Relaxed structures: Rh(001) on CaWO4(112) (scheelite structure)

The metal film is strained to fit the substrate, and the learned potential PET-MAD placed it. DFT then relaxed the substrate's upper half and the film's two nearest planes, with the rest of the film rigid.

The substrate's slab alone (18 Ca, 72 O and 18 W atoms), relaxed in r2SCAN+rVV10:
108
Lattice="-7.3773 6.7313 0 -7.3773 -13.4627 0 0 0 27.4418" pbc="T T F"
O -9.117 -7.587 5.5
O -9.117 -0.855 5.5
O -1.74 -0.855 5.5
O -8.802 -11.318 6.403
O -8.802 -4.587 6.403
O -8.802 2.145 6.403
O -7.004 -9.097 6.609
O -7.004 -2.366 6.609
O -7.004 4.365 6.609
O -13.227 -4.973 6.784
O -5.85 -4.973 6.784
O -5.85 1.758 6.784
W -7.329 -10.735 7.193
W -9.269 -7.398 7.193
W -7.329 -4.004 7.193
W -9.269 -0.667 7.193
W -1.892 -0.667 7.193
W -7.329 2.727 7.193
Ca -13.045 -7.293 7.32
Ca -5.668 -7.294 7.32
Ca -10.98 -4.145 7.294
Ca -3.603 -4.145 7.294
Ca -5.668 -0.562 7.32
Ca -3.603 2.586 7.294
O -10.798 -6.436 7.413
O -10.798 0.295 7.413
O -3.421 0.295 7.413
O -9.688 -9.011 7.883
O -9.688 -2.28 7.883
O -2.31 -2.28 7.883
O -7.765 -6.705 7.971
O -7.765 0.026 7.971
O -0.388 0.026 7.971
O -5.164 -9.42 8.538
O -5.164 -2.688 8.538
O -5.164 4.043 8.538
O -7.637 -10.734 8.974
O -7.637 -4.003 8.974
O -7.637 2.728 8.974
O -12.547 -6.694 9.501
O -5.17 -6.694 9.501
O -5.17 0.037 9.501
O -10.751 -4.445 9.597
O -3.374 -4.445 9.597
O -3.374 2.286 9.597
O -9.601 -7.053 10.017
O -9.601 -0.321 10.017
O -2.223 -0.321 10.017
Ca -7.377 -12.795 10.288
Ca -9.222 -9.43 10.288
W -5.533 -9.43 10.288
W -11.066 -6.064 10.288
Ca -7.377 -6.064 10.288
W -3.689 -6.064 10.288
Ca -9.222 -2.698 10.288
W -5.533 -2.698 10.288
Ca -1.844 -2.698 10.288
Ca -7.377 0.667 10.288
W -3.689 0.667 10.288
W -5.533 4.033 10.288
O -6.985 -8.433 10.573
O -6.985 -1.702 10.573
O -6.985 5.03 10.573
O -13.225 -4.313 10.99
O -5.848 -4.313 10.99
O -5.847 2.418 10.99
O -11.428 -8.801 11.074
O -11.428 -2.069 11.074
O -4.051 -2.069 11.074
O -8.962 -11.49 11.601
O -8.962 -4.759 11.601
O -8.962 1.973 11.601
O -11.436 -6.075 12.037
O -4.059 -6.075 12.037
O -4.059 0.657 12.037
O -8.831 -8.787 12.603
O -8.831 -2.055 12.603
O -1.454 -2.055 12.603
O -14.289 -6.479 12.698
O -6.912 -6.479 12.698
O -6.912 0.252 12.698
O -5.797 -9.053 13.176
O -5.797 -2.322 13.176
O -5.797 4.41 13.176
Ca -10.929 -8.2 13.256
Ca -12.996 -4.614 13.288
Ca -5.618 -4.614 13.288
Ca -10.929 -1.468 13.256
Ca -3.552 -1.468 13.256
Ca -5.618 2.117 13.288
W -9.269 -11.489 13.383
W -7.33 -8.094 13.386
W -9.269 -4.757 13.383
W -7.33 -1.362 13.386
W -9.269 1.974 13.383
W -7.33 5.369 13.386
O -10.748 -3.788 13.791
O -3.37 -3.788 13.791
O -3.37 2.944 13.791
O -9.598 -6.394 13.967
O -9.598 0.337 13.967
O -2.22 0.337 13.967
O -7.797 -10.905 14.174
O -7.797 -4.174 14.174
O -7.797 2.558 14.174
O -7.491 -7.905 15.078
O -7.491 -1.174 15.078
O -7.491 5.558 15.078

The strained film alone (76 Rh atoms), relaxed in r2SCAN+rVV10:
76
Lattice="-7.3773 6.7313 0 -7.3773 -13.4627 0 0 0 27.4418" pbc="T T F"
Rh -7.947 -10.698 17.626
Rh -10.665 -10.344 17.626
Rh -4.841 -8.218 17.626
Rh -7.559 -7.864 17.626
Rh -10.277 -7.51 17.626
Rh -12.995 -7.155 17.626
Rh -4.453 -5.384 17.626
Rh -7.171 -5.03 17.626
Rh -9.888 -4.676 17.626
Rh -12.606 -4.321 17.626
Rh -4.064 -2.55 17.626
Rh -6.782 -2.196 17.626
Rh -9.5 -1.841 17.626
Rh -0.958 -0.07 17.626
Rh -3.676 0.284 17.626
Rh -6.394 0.639 17.626
Rh -9.112 0.993 17.626
Rh -6.006 3.473 17.626
Rh -8.724 3.827 17.626
Rh -6.782 -12.293 19.348
Rh -6.394 -9.459 19.348
Rh -9.112 -9.104 19.348
Rh -11.83 -8.75 19.348
Rh -6.006 -6.624 19.348
Rh -8.724 -6.27 19.348
Rh -11.442 -5.916 19.348
Rh -2.9 -4.144 19.348
Rh -5.617 -3.79 19.348
Rh -8.335 -3.436 19.348
Rh -11.053 -3.082 19.348
Rh -2.511 -1.31 19.348
Rh -5.229 -0.956 19.348
Rh -7.947 -0.602 19.348
Rh -10.665 -0.247 19.348
Rh -2.123 1.524 19.348
Rh -4.841 1.878 19.348
Rh -7.559 2.233 19.348
Rh -7.171 5.067 19.348
Rh -7.948 -10.699 21.162
Rh -10.666 -10.345 21.162
Rh -4.842 -8.219 21.162
Rh -7.56 -7.865 21.162
Rh -10.278 -7.51 21.162
Rh -12.996 -7.156 21.162
Rh -4.454 -5.385 21.162
Rh -7.171 -5.03 21.162
Rh -9.889 -4.676 21.162
Rh -12.607 -4.322 21.162
Rh -4.065 -2.55 21.162
Rh -6.783 -2.196 21.162
Rh -9.501 -1.842 21.162
Rh -0.959 -0.07 21.162
Rh -3.677 0.284 21.162
Rh -6.395 0.638 21.162
Rh -9.113 0.992 21.162
Rh -6.007 3.472 21.162
Rh -8.725 3.827 21.162
Rh -6.783 -12.293 23.056
Rh -6.395 -9.459 23.056
Rh -9.113 -9.105 23.056
Rh -11.831 -8.75 23.056
Rh -6.007 -6.625 23.056
Rh -8.725 -6.27 23.056
Rh -11.443 -5.916 23.056
Rh -2.9 -4.145 23.056
Rh -5.618 -3.79 23.056
Rh -8.336 -3.436 23.056
Rh -11.054 -3.082 23.056
Rh -2.512 -1.31 23.056
Rh -5.23 -0.956 23.056
Rh -7.948 -0.602 23.056
Rh -10.666 -0.247 23.056
Rh -2.124 1.524 23.056
Rh -4.842 1.878 23.056
Rh -7.56 2.232 23.056
Rh -7.171 5.067 23.056
